Relaxed crystal structures

Cs2Ga2O(BO3)2 (C2221), relaxed in r2SCAN:
{"group": "C222_1", "cell": {"a": 9.262, "b": 12.127, "c": 8.921}, "sites": [["Cs", "4b", 0, 0.0384, 0.25], ["Cs", "4b", 0, 0.3798, 0.25], ["Ga", "8c", 0.1189, 0.2852, 0.653], ["B", "8c", 0.1397, 0.1859, 0.9435], ["O", "4b", 0, 0.6184, 0.25], ["O", "8c", 0.0047, 0.2025, 0.5229], ["O", "8c", 0.1931, 0.1927, 0.8004], ["O", "8c", 0.2277, 0.153, 0.0595]]}

CsRbGa2O(BO3)2 (C2221), relaxed in r2SCAN:
{"group": "C222_1", "cell": {"a": 9.133, "b": 11.864, "c": 8.876}, "sites": [["Cs", "4b", 0, 0.0412, 0.25], ["Rb", "4b", 0, 0.3736, 0.25], ["Ga", "8c", 0.1153, 0.2959, 0.6479], ["B", "8c", 0.1476, 0.1871, 0.935], ["O", "4b", 0, 0.6049, 0.25], ["O", "8c", -0.0053, 0.2109, 0.5225], ["O", "8c", 0.1982, 0.1997, 0.7901], ["O", "8c", 0.2375, 0.1404, 0.0423]]}

CsKGa2O(BO3)2 (P-31c), relaxed in r2SCAN:
{"group": "P-31c", "cell": {"a": 4.995, "c": 18.958}, "sites": [["Cs", "2b", 0, 0, 0], ["K", "2a", 0, 0, 0.25], ["Ga", "4f", "1/3", "2/3", 0.155], ["B", "4f", "2/3", "1/3", 0.1267], ["O", "2c", "1/3", "2/3", 0.25], ["O", "12i", 0.4041, 0.357, 0.1254]]}

Cs2Ga2O(BO3)2 (P21/c), relaxed in r2SCAN:
{"group": "P2_1/c", "cell": {"a": 8.832, "b": 8.08, "c": 12.22, "beta": 103.58}, "sites": [["Cs", "4e", 0.0348, 0.1217, 0.1313], ["Cs", "4e", 0.4268, 0.6182, 0.846], ["Ga", "4e", 0.1864, 0.5606, 0.1308], ["Ga", "4e", 0.339, 0.1099, 0.8885], ["B", "4e", 0.1467, 0.1122, 0.4234], ["B", "4e", 0.332, 0.6474, 0.5642], ["O", "4e", 0.0204, 0.0131, 0.3783], ["O", "4e", 0.1836, 0.2348, 0.3567], ["O", "4e", 0.2031, 0.7221, 0.5877], ["O", "4e", 0.2413, 0.0832, 0.5283], ["O", "4e", 0.3114, 0.0069, 0.0166], ["O", "4e", 0.3113, 0.5321, 0.2703], ["O", "4e", 0.4749, 0.7243, 0.5925]]}

CsKGa2O(BO3)2 (C2221), relaxed in r2SCAN:
{"group": "C222_1", "cell": {"a": 8.957, "b": 11.747, "c": 8.812}, "sites": [["Cs", "4b", 0, 0.0453, 0.25], ["K", "4b", 0, 0.3699, 0.25], ["Ga", "8c", 0.1117, 0.3071, 0.6418], ["B", "8c", 0.1559, 0.1902, 0.9253], ["O", "4b", 0, 0.592, 0.25], ["O", "8c", -0.016, 0.22, 0.5221], ["O", "8c", 0.2041, 0.2094, 0.7793], ["O", "8c", 0.2471, 0.1309, 0.0223]]}

Cs2Ga2O(BO3)2 (P321), relaxed in r2SCAN:
{"group": "P321", "cell": {"a": 8.741, "c": 9.678}, "sites": [["Cs", "3e", 0.2927, 0, 0], ["Cs", "3f", 0.3688, 0, 0.5], ["Ga", "2c", 0, 0, 0.3149], ["Ga", "2d", "1/3", "2/3", 0.206], ["Ga", "2d", "1/3", "2/3", 0.8323], ["B", "6g", 0.3345, 0.3341, 0.2502], ["O", "1b", 0, 0, 0.5], ["O", "2d", "1/3", "2/3", 0.0196], ["O", "6g", 0.2225, 0.1544, 0.2484], ["O", "6g", 0.2694, 0.446, 0.2754], ["O", "6g", 0.5127, 0.4038, 0.2295]]}

Cs2Ga2O(BO3)2 (P-31c), relaxed in r2SCAN:
{"group": "P-31c", "cell": {"a": 5.141, "c": 18.7}, "sites": [["Cs", "2b", 0, 0, 0], ["Cs", "2a", 0, 0, 0.25], ["Ga", "4f", "1/3", "2/3", 0.1529], ["B", "4f", "2/3", "1/3", 0.1224], ["O", "2c", "1/3", "2/3", 0.25], ["O", "12i", 0.4299, 0.3873, 0.1208]]}
